Relaxed crystal structures

Sc2TiPt3 (Immm), relaxed in r2SCAN:
{"group": "Immm", "cell": {"a": 3.294, "b": 4.314, "c": 14.824}, "sites": [["Sc", "4i", 0, 0, 0.3241], ["Ti", "2b", 0, 0.5, 0.5], ["Pt", "2d", 0.5, 0, 0.5], ["Pt", "4i", 0, 0, 0.1366]]}

Sc2TiPt3 (P4/mmm), relaxed in r2SCAN:
{"group": "P4/mmm", "cell": {"a": 3.21, "c": 9.989}, "sites": [["Ti", "1a", 0, 0, 0], ["Sc", "2g", 0, 0, 0.33], ["Pt", "2h", 0.5, 0.5, 0.1463], ["Pt", "1d", 0.5, 0.5, 0.5]]}

Sc2TiPt3 (Immm), relaxed in PBEsol:
{"group": "Immm", "cell": {"a": 3.267, "b": 4.291, "c": 14.715}, "sites": [["Sc", "4i", 0, 0, 0.3239], ["Ti", "2b", 0, 0.5, 0.5], ["Pt", "2d", 0.5, 0, 0.5], ["Pt", "4i", 0, 0, 0.1367]]}

Sc2TiPt3 (P4/mmm), relaxed in PBEsol:
{"group": "P4/mmm", "cell": {"a": 3.183, "c": 9.919}, "sites": [["Ti", "1a", 0, 0, 0], ["Sc", "2g", 0, 0, 0.3295], ["Pt", "2h", 0.5, 0.5, 0.148], ["Pt", "1d", 0.5, 0.5, 0.5]]}

Sc2Ni3Ir (R-3m), relaxed in r2SCAN:
{"group": "R-3m", "cell": {"a": 4.836, "c": 12.59}, "sites": [["Sc", "6c", 0, 0, 0.3775], ["Ni", "9d", 0.5, 0, 0.5], ["Ir", "3a", 0, 0, 0]]}

Sc2NiSi3 (Fmmm), relaxed in r2SCAN:
{"group": "Fmmm", "cell": {"a": 7.496, "b": 7.73, "c": 13.438}, "sites": [["Sc", "8f", 0.25, 0.25, 0.25], ["Sc", "8g", 0.2451, 0, 0], ["Ni", "8i", 0, 0, 0.3328], ["Si", "8i", 0, 0, 0.1711], ["Si", "16m", 0, 0.2413, 0.4144]]}

Sc2NiSi3 (P6/mmm), relaxed in r2SCAN:
{"group": "P6/mmm", "cell": {"a": 7.744, "c": 3.751}, "sites": [["Sc", "1a", 0, 0, 0], ["Sc", "3f", 0.5, 0, 0], ["Ni", "2d", "1/3", "2/3", 0.5], ["Si", "6m", 0.1714, 0.3428, 0.5]]}

Sc2TiN3 (I4/mmm), relaxed in r2SCAN:
{"group": "I4/mmm", "cell": {"a": 3.117, "c": 13.164}, "sites": [["Sc", "4e", 0, 0, 0.3351], ["Ti", "2a", 0, 0, 0], ["N", "2b", 0, 0, 0.5], ["N", "4e", 0, 0, 0.1613]]}

Sc2TiN3 (Immm), relaxed in r2SCAN:
{"group": "Immm", "cell": {"a": 3.101, "b": 9.34, "c": 4.403}, "sites": [["Ti", "2a", 0, 0, 0], ["Sc", "4g", 0, 0.3333, 0], ["N", "2c", 0.5, 0.5, 0], ["N", "4h", 0, 0.3415, 0.5]]}
